Relaxed crystal structures

Ta3Fe5Be2 (P4/mbm), relaxed in r2SCAN:
{"group": "P4/mbm", "cell": {"a": 8.717, "c": 3.181}, "sites": [["Ta", "2a", 0, 0, 0], ["Ta", "4g", 0.1734, 0.6734, 0], ["Fe", "2c", 0, 0.5, 0.5], ["Fe", "8j", 0.0666, 0.2156, 0.5], ["Be", "4g", 0.3805, 0.8805, 0]]}

Ta6Ni8Be15 (Fm-3m), relaxed in r2SCAN:
{"group": "Fm-3m", "cell": {"a": 10.628}, "sites": [["Ta", "24e", 0.2036, 0, 0], ["Ni", "32f", 0.3778, 0.3778, 0.3778], ["Be", "32f", 0.1733, 0.1733, 0.1733], ["Be", "24d", 0, 0.25, 0.25], ["Be", "4b", 0.5, 0.5, 0.5]]}

TaNi6Be (Fm-3m), relaxed in r2SCAN:
{"group": "Fm-3m", "cell": {"a": 7.07}, "sites": [["Ta", "4a", 0, 0, 0], ["Be", "4b", 0.5, 0.5, 0.5], ["Ni", "24d", 0, 0.25, 0.25]]}

TaCo6Be (Fm-3m), relaxed in r2SCAN:
{"group": "Fm-3m", "cell": {"a": 7.124}, "sites": [["Ta", "4a", 0, 0, 0], ["Be", "4b", 0.5, 0.5, 0.5], ["Co", "24d", 0, 0.25, 0.25]]}

TaNi5Be2 (P4/mmm), relaxed in r2SCAN:
{"group": "P4/mmm", "cell": {"a": 3.623, "c": 6.325}, "sites": [["Ta", "1a", 0, 0, 0], ["Ni", "1c", 0.5, 0.5, 0], ["Ni", "4i", 0, 0.5, 0.2874], ["Be", "1b", 0, 0, 0.5], ["Be", "1d", 0.5, 0.5, 0.5]]}

TaNi5Be2 (P4/nmm), relaxed in r2SCAN:
{"group": "P4/nmm", "origin": 2, "cell": {"a": 3.602, "c": 12.754}, "sites": [["Ta", "2c", 0.25, 0.25, 0.1435], ["Ni", "2c", 0.25, 0.25, 0.8505], ["Ni", "2a", 0.75, 0.25, 0], ["Ni", "4f", 0.75, 0.25, 0.2902], ["Ni", "2b", 0.75, 0.25, 0.5], ["Be", "2c", 0.25, 0.25, 0.3977], ["Be", "2c", 0.25, 0.25, 0.6064]]}

TaNi5Be2 (Cmmm), relaxed in r2SCAN:
{"group": "Cmmm", "cell": {"a": 6.964, "b": 7.104, "c": 3.5}, "sites": [["Ta", "2a", 0, 0, 0], ["Be", "4h", 0.2922, 0, 0.5], ["Ni", "2b", 0.5, 0, 0], ["Ni", "4e", 0.25, 0.25, 0], ["Ni", "4j", 0, 0.2455, 0.5]]}

TaNi4Be (P4/nmm), relaxed in r2SCAN:
{"group": "P4/nmm", "origin": 2, "cell": {"a": 3.596, "c": 10.123}, "sites": [["Ta", "2c", 0.25, 0.25, 0.1816], ["Ni", "2c", 0.25, 0.25, 0.8122], ["Ni", "2a", 0.75, 0.25, 0], ["Ni", "4f", 0.75, 0.25, 0.3658], ["Be", "2c", 0.25, 0.25, 0.5041]]}

TaNi4Be (I4/mmm), relaxed in r2SCAN:
{"group": "I4/mmm", "cell": {"a": 3.605, "c": 20.154}, "sites": [["Ta", "4e", 0, 0, 0.1599], ["Ni", "4e", 0, 0, 0.3463], ["Ni", "4d", 0, 0.5, 0.25], ["Ni", "8g", 0, 0.5, 0.0668], ["Be", "2a", 0, 0, 0], ["Be", "2b", 0, 0, 0.5]]}

TaNi4Be (R3m), relaxed in r2SCAN:
{"group": "R3m", "cell": {"a": 4.649, "c": 10.61}, "sites": [["Ta", "3a", 0, 0, 0], ["Ni", "3a", 0, 0, 0.2468], ["Be", "3a", 0, 0, 0.6177], ["Ni", "9b", 0.4991, 0.5009, 0.1195]]}
